Relaxed structures from a DFT study of SiH4 adsorbed on Si-terminated C54-TiSi2(111) precovered with 8.8 Si per nm²

They can include metastable forms and reference structures, such as a clean host or a free molecule. Learned potentials proposed many of the starting structures, and made any amorphous part.

A slab (H4Si61Ti24), relaxed in rev-vdW-DF2 with the first 30 atoms held:
89
Lattice="11.8869 0 0 -3.2621 11.4608 0 0 0 25" pbc="T T F"
Si 0.07 2.651 6
Si 6.014 2.651 6
Si 2.945 6.471 6
Si 8.889 6.471 6
Si -0.123 10.292 6
Si 5.82 10.292 6
Si 3.042 1.896 6.934
Si 8.986 1.896 6.934
Si -0.026 5.716 6.934
Si 5.917 5.716 6.934
Si 2.849 9.536 6.934
Si 8.792 9.536 6.934
Ti 5.072 0.384 7.256
Ti 11.016 0.384 7.256
Ti 2.004 4.204 7.256
Ti 7.947 4.204 7.256
Ti -1.065 8.024 7.256
Ti 4.879 8.024 7.256
Ti -0.968 3.448 8.19
Ti 4.975 3.448 8.19
Ti 1.907 7.269 8.19
Ti 7.85 7.269 8.19
Ti -1.162 11.089 8.19
Ti 4.782 11.089 8.19
Si 1.062 1.936 8.512
Si 7.005 1.936 8.512
Si 3.937 5.757 8.512
Si 9.88 5.757 8.512
Si 0.868 9.577 8.512
Si 6.812 9.577 8.512
Si 4.016 1.184 9.428
Si 9.959 1.183 9.428
Si 0.947 5.004 9.427
Si 6.892 5.003 9.427
Si -2.121 8.824 9.428
Si 3.823 8.824 9.427
Si 2.914 3.442 9.701
Si 8.858 3.441 9.702
Si -0.154 7.262 9.702
Si 5.79 7.261 9.701
Si 2.721 11.082 9.703
Si 8.664 11.082 9.702
Si -0.04 2.654 10.684
Si 5.905 2.656 10.683
Si 2.834 6.474 10.683
Si 8.779 6.475 10.684
Si -0.233 10.295 10.685
Si 5.709 10.295 10.684
Ti 2.024 1.16 10.992
Ti 7.967 1.16 10.992
Ti -1.045 4.98 10.991
Ti 4.898 4.981 10.989
Ti 1.83 8.8 10.989
Ti 7.773 8.8 10.99
Ti 4.932 0.387 11.933
Ti 10.875 0.385 11.932
Ti 1.862 4.206 11.931
Ti 7.808 4.205 11.932
Ti -1.205 8.026 11.932
Ti 4.739 8.025 11.928
Si 3.923 2.745 12.167
Si 9.867 2.742 12.174
Si 0.855 6.563 12.173
Si 6.799 6.563 12.172
Si -2.213 10.383 12.175
Si 3.728 10.382 12.176
Si 0.954 1.893 13.201
Si 6.899 1.893 13.204
Si 3.83 5.716 13.198
Si 9.775 5.714 13.201
Si 0.765 9.534 13.2
Si 6.708 9.535 13.2
Si 2.866 0.423 13.57
Si 8.808 0.422 13.57
Si -0.203 4.243 13.569
Si 5.741 4.248 13.565
Si 2.675 8.063 13.565
Si 8.616 8.063 13.567
Si 4.794 1.976 14.335
Si 10.744 1.963 14.345
Si 1.733 5.785 14.343
Si 7.677 5.784 14.344
Si -1.333 9.603 14.345
Si 4.613 9.595 14.343
H 1.704 10.583 15.999
H 6.822 0.49 16.785
Si 2.422 11.085 17.208
H 4.738 0.415 18.046
H 2.938 9.921 17.985

A slab (H4Si61Ti24), relaxed in rev-vdW-DF2 with the first 30 atoms held:
89
Lattice="11.8869 0 0 -3.2621 11.4608 0 0 0 25" pbc="T T F"
Si 0.07 2.651 6
Si 6.014 2.651 6
Si 2.945 6.471 6
Si 8.889 6.471 6
Si -0.123 10.292 6
Si 5.82 10.292 6
Si 3.042 1.896 6.934
Si 8.986 1.896 6.934
Si -0.026 5.716 6.934
Si 5.917 5.716 6.934
Si 2.849 9.536 6.934
Si 8.792 9.536 6.934
Ti 5.072 0.384 7.256
Ti 11.016 0.384 7.256
Ti 2.004 4.204 7.256
Ti 7.947 4.204 7.256
Ti -1.065 8.024 7.256
Ti 4.879 8.024 7.256
Ti -0.968 3.448 8.19
Ti 4.975 3.448 8.19
Ti 1.907 7.269 8.19
Ti 7.85 7.269 8.19
Ti -1.162 11.089 8.19
Ti 4.782 11.089 8.19
Si 1.062 1.936 8.512
Si 7.005 1.936 8.512
Si 3.937 5.757 8.512
Si 9.88 5.757 8.512
Si 0.868 9.577 8.512
Si 6.812 9.577 8.512
Si 4.016 1.183 9.428
Si 9.96 1.183 9.428
Si 0.948 5.003 9.428
Si 6.891 5.004 9.427
Si -2.12 8.824 9.427
Si 3.823 8.824 9.428
Si 2.915 3.441 9.702
Si 8.857 3.442 9.701
Si -0.154 7.261 9.701
Si 5.789 7.262 9.702
Si 2.721 11.082 9.702
Si 8.665 11.082 9.703
Si -0.039 2.656 10.684
Si 5.903 2.654 10.684
Si 2.835 6.475 10.684
Si 8.778 6.474 10.683
Si -0.235 10.295 10.684
Si 5.71 10.295 10.685
Ti 2.023 1.16 10.992
Ti 7.967 1.16 10.992
Ti -1.045 4.981 10.989
Ti 4.898 4.98 10.991
Ti 1.83 8.8 10.99
Ti 7.773 8.8 10.989
Ti 4.931 0.385 11.932
Ti 10.875 0.387 11.933
Ti 1.864 4.205 11.932
Ti 7.806 4.206 11.931
Ti -1.204 8.025 11.928
Ti 4.739 8.026 11.932
Si 3.923 2.742 12.174
Si 9.867 2.745 12.167
Si 0.856 6.563 12.172
Si 6.798 6.563 12.173
Si -2.216 10.382 12.176
Si 3.73 10.383 12.175
Si 0.955 1.893 13.204
Si 6.898 1.893 13.201
Si 3.831 5.714 13.201
Si 9.773 5.716 13.198
Si 0.765 9.534 13.2
Si 6.708 9.534 13.2
Si 2.864 0.422 13.57
Si 8.809 0.423 13.57
Si -0.202 4.248 13.565
Si 5.741 4.243 13.568
Si 2.672 8.063 13.567
Si 8.618 8.063 13.565
Si 4.801 1.963 14.345
Si 10.738 1.975 14.336
Si 1.734 5.784 14.344
Si 7.676 5.785 14.343
Si -1.33 9.595 14.343
Si 4.61 9.603 14.345
H 7.643 10.578 16.009
H 0.877 0.483 16.791
Si 8.367 11.075 17.217
H 8.887 9.91 17.987
H 10.686 0.401 18.062

A slab (H4Si61Ti24), relaxed in rev-vdW-DF2 with the first 30 atoms held:
89
Lattice="11.8869 0 0 -3.2621 11.4608 0 0 0 25" pbc="T T F"
Si 0.07 2.651 6
Si 6.014 2.651 6
Si 2.945 6.471 6
Si 8.889 6.471 6
Si -0.123 10.292 6
Si 5.82 10.292 6
Si 3.042 1.896 6.934
Si 8.986 1.896 6.934
Si -0.026 5.716 6.934
Si 5.917 5.716 6.934
Si 2.849 9.536 6.934
Si 8.792 9.536 6.934
Ti 5.072 0.384 7.256
Ti 11.016 0.384 7.256
Ti 2.004 4.204 7.256
Ti 7.947 4.204 7.256
Ti -1.065 8.024 7.256
Ti 4.879 8.024 7.256
Ti -0.968 3.448 8.19
Ti 4.975 3.448 8.19
Ti 1.907 7.269 8.19
Ti 7.85 7.269 8.19
Ti -1.162 11.089 8.19
Ti 4.782 11.089 8.19
Si 1.062 1.936 8.512
Si 7.005 1.936 8.512
Si 3.937 5.757 8.512
Si 9.88 5.757 8.512
Si 0.868 9.577 8.512
Si 6.812 9.577 8.512
Si 4.016 1.184 9.427
Si 9.96 1.183 9.428
Si 0.948 5.004 9.428
Si 6.891 5.004 9.427
Si -2.122 8.824 9.428
Si 3.822 8.824 9.428
Si 2.914 3.442 9.702
Si 8.858 3.441 9.701
Si -0.154 7.262 9.702
Si 5.79 7.262 9.703
Si 2.72 11.082 9.701
Si 8.665 11.082 9.702
Si -0.039 2.655 10.684
Si 5.903 2.654 10.683
Si 2.835 6.475 10.685
Si 8.777 6.474 10.684
Si -0.234 10.294 10.684
Si 5.711 10.296 10.684
Ti 2.024 1.159 10.991
Ti 7.967 1.161 10.989
Ti -1.045 4.98 10.99
Ti 4.898 4.979 10.989
Ti 1.83 8.8 10.992
Ti 7.773 8.8 10.992
Ti 4.931 0.385 11.931
Ti 10.876 0.385 11.932
Ti 1.864 4.205 11.932
Ti 7.808 4.205 11.928
Ti -1.206 8.025 11.932
Ti 4.738 8.027 11.933
Si 3.923 2.743 12.173
Si 9.867 2.742 12.172
Si 0.855 6.562 12.175
Si 6.796 6.561 12.176
Si -2.213 10.382 12.174
Si 3.73 10.385 12.167
Si 0.956 1.893 13.201
Si 6.898 1.896 13.198
Si 3.833 5.714 13.2
Si 9.777 5.714 13.2
Si 0.761 9.534 13.201
Si 6.705 9.533 13.204
Si 2.866 0.423 13.569
Si 8.809 0.427 13.565
Si -0.203 4.243 13.567
Si 5.744 4.243 13.565
Si 2.672 8.064 13.57
Si 8.614 8.062 13.57
Si 4.802 1.965 14.343
Si 10.746 1.964 14.344
Si 1.735 5.783 14.345
Si 7.682 5.775 14.343
Si -1.336 9.604 14.346
Si 4.601 9.615 14.336
H 4.783 6.765 16.013
H 6.64 8.131 16.798
Si 5.514 7.25 17.221
H 6.046 6.077 17.972
H 4.573 8.02 18.084

A slab (H4Si61Ti24), relaxed in rev-vdW-DF2 with the first 30 atoms held:
89
Lattice="11.8869 0 0 -3.2621 11.4608 0 0 0 25" pbc="T T F"
Si 0.07 2.651 6
Si 6.014 2.651 6
Si 2.945 6.471 6
Si 8.889 6.471 6
Si -0.123 10.292 6
Si 5.82 10.292 6
Si 3.042 1.896 6.934
Si 8.986 1.896 6.934
Si -0.026 5.716 6.934
Si 5.917 5.716 6.934
Si 2.849 9.536 6.934
Si 8.792 9.536 6.934
Ti 5.072 0.384 7.256
Ti 11.016 0.384 7.256
Ti 2.004 4.204 7.256
Ti 7.947 4.204 7.256
Ti -1.065 8.024 7.256
Ti 4.879 8.024 7.256
Ti -0.968 3.448 8.19
Ti 4.975 3.448 8.19
Ti 1.907 7.269 8.19
Ti 7.85 7.269 8.19
Ti -1.162 11.089 8.19
Ti 4.782 11.089 8.19
Si 1.062 1.936 8.512
Si 7.005 1.936 8.512
Si 3.937 5.757 8.512
Si 9.88 5.757 8.512
Si 0.868 9.577 8.512
Si 6.812 9.577 8.512
Si 4.016 1.184 9.428
Si 9.96 1.183 9.427
Si 0.947 5.003 9.428
Si 6.891 5.004 9.428
Si -2.12 8.824 9.428
Si 3.822 8.824 9.427
Si 2.914 3.442 9.703
Si 8.858 3.442 9.703
Si -0.154 7.262 9.702
Si 5.789 7.262 9.701
Si 2.72 11.082 9.701
Si 8.665 11.082 9.701
Si -0.042 2.654 10.685
Si 5.903 2.655 10.685
Si 2.835 6.474 10.684
Si 8.78 6.476 10.683
Si -0.233 10.295 10.684
Si 5.709 10.294 10.683
Ti 2.023 1.16 10.991
Ti 7.967 1.158 10.986
Ti -1.045 4.98 10.993
Ti 4.899 4.98 10.993
Ti 1.83 8.8 10.991
Ti 7.773 8.801 10.989
Ti 4.932 0.385 11.931
Ti 10.876 0.384 11.928
Ti 1.862 4.205 11.933
Ti 7.807 4.207 11.932
Ti -1.204 8.025 11.932
Ti 4.738 8.026 11.932
Si 3.924 2.743 12.175
Si 9.864 2.74 12.177
Si 0.855 6.562 12.174
Si 6.8 6.565 12.169
Si -2.213 10.383 12.173
Si 3.729 10.383 12.172
Si 0.955 1.892 13.201
Si 6.902 1.894 13.196
Si 3.83 5.713 13.202
Si 9.772 5.713 13.204
Si 0.763 9.535 13.201
Si 6.705 9.536 13.199
Si 2.866 0.423 13.568
Si 8.812 0.423 13.56
Si -0.204 4.242 13.57
Si 5.742 4.245 13.57
Si 2.673 8.065 13.568
Si 8.615 8.067 13.565
Si 4.805 1.961 14.345
Si 10.745 1.957 14.347
Si 1.732 5.784 14.345
Si 7.671 5.791 14.34
Si -1.335 9.604 14.344
Si 4.608 9.607 14.344
H 7.988 3.228 15.995
H 7.689 0.975 16.861
Si 7.759 2.419 17.229
H 6.476 2.84 17.86
H 8.886 2.644 18.177

A slab (H4Si61Ti24), relaxed in rev-vdW-DF2 with the first 30 atoms held:
89
Lattice="11.8869 0 0 -3.2621 11.4608 0 0 0 25" pbc="T T F"
Si 0.07 2.651 6
Si 6.014 2.651 6
Si 2.945 6.471 6
Si 8.889 6.471 6
Si -0.123 10.292 6
Si 5.82 10.292 6
Si 3.042 1.896 6.934
Si 8.986 1.896 6.934
Si -0.026 5.716 6.934
Si 5.917 5.716 6.934
Si 2.849 9.536 6.934
Si 8.792 9.536 6.934
Ti 5.072 0.384 7.256
Ti 11.016 0.384 7.256
Ti 2.004 4.204 7.256
Ti 7.947 4.204 7.256
Ti -1.065 8.024 7.256
Ti 4.879 8.024 7.256
Ti -0.968 3.448 8.19
Ti 4.975 3.448 8.19
Ti 1.907 7.269 8.19
Ti 7.85 7.269 8.19
Ti -1.162 11.089 8.19
Ti 4.782 11.089 8.19
Si 1.062 1.936 8.512
Si 7.005 1.936 8.512
Si 3.937 5.757 8.512
Si 9.88 5.757 8.512
Si 0.868 9.577 8.512
Si 6.812 9.577 8.512
Si 4.017 1.183 9.428
Si 9.959 1.183 9.427
Si 0.949 5.004 9.427
Si 6.891 5.004 9.428
Si -2.121 8.824 9.428
Si 3.822 8.824 9.428
Si 2.915 3.441 9.701
Si 8.858 3.441 9.701
Si -0.153 7.262 9.703
Si 5.79 7.262 9.703
Si 2.721 11.082 9.702
Si 8.664 11.082 9.701
Si -0.041 2.654 10.683
Si 5.904 2.655 10.684
Si 2.833 6.474 10.685
Si 8.778 6.475 10.685
Si -0.232 10.296 10.683
Si 5.71 10.295 10.684
Ti 2.024 1.161 10.989
Ti 7.967 1.16 10.991
Ti -1.045 4.979 10.987
Ti 4.898 4.98 10.991
Ti 1.83 8.8 10.993
Ti 7.774 8.801 10.993
Ti 4.933 0.385 11.932
Ti 10.875 0.386 11.931
Ti 1.865 4.204 11.928
Ti 7.807 4.205 11.931
Ti -1.205 8.027 11.932
Ti 4.738 8.025 11.933
Si 3.924 2.742 12.173
Si 9.866 2.743 12.172
Si 0.852 6.561 12.177
Si 6.799 6.563 12.177
Si -2.212 10.386 12.169
Si 3.73 10.383 12.174
Si 0.955 1.895 13.199
Si 6.9 1.893 13.201
Si 3.83 5.713 13.201
Si 9.777 5.714 13.197
Si 0.76 9.533 13.204
Si 6.704 9.534 13.201
Si 2.865 0.427 13.564
Si 8.81 0.424 13.568
Si -0.2 4.243 13.56
Si 5.741 4.243 13.568
Si 2.671 8.062 13.57
Si 8.617 8.065 13.57
Si 4.802 1.963 14.345
Si 10.745 1.967 14.345
Si 1.734 5.778 14.346
Si 7.681 5.781 14.347
Si -1.341 9.611 14.34
Si 4.608 9.604 14.346
H -1.023 7.065 15.976
H -1.281 4.815 16.865
Si -1.192 6.26 17.223
H 9.444 6.685 17.914
H -0.019 6.488 18.114
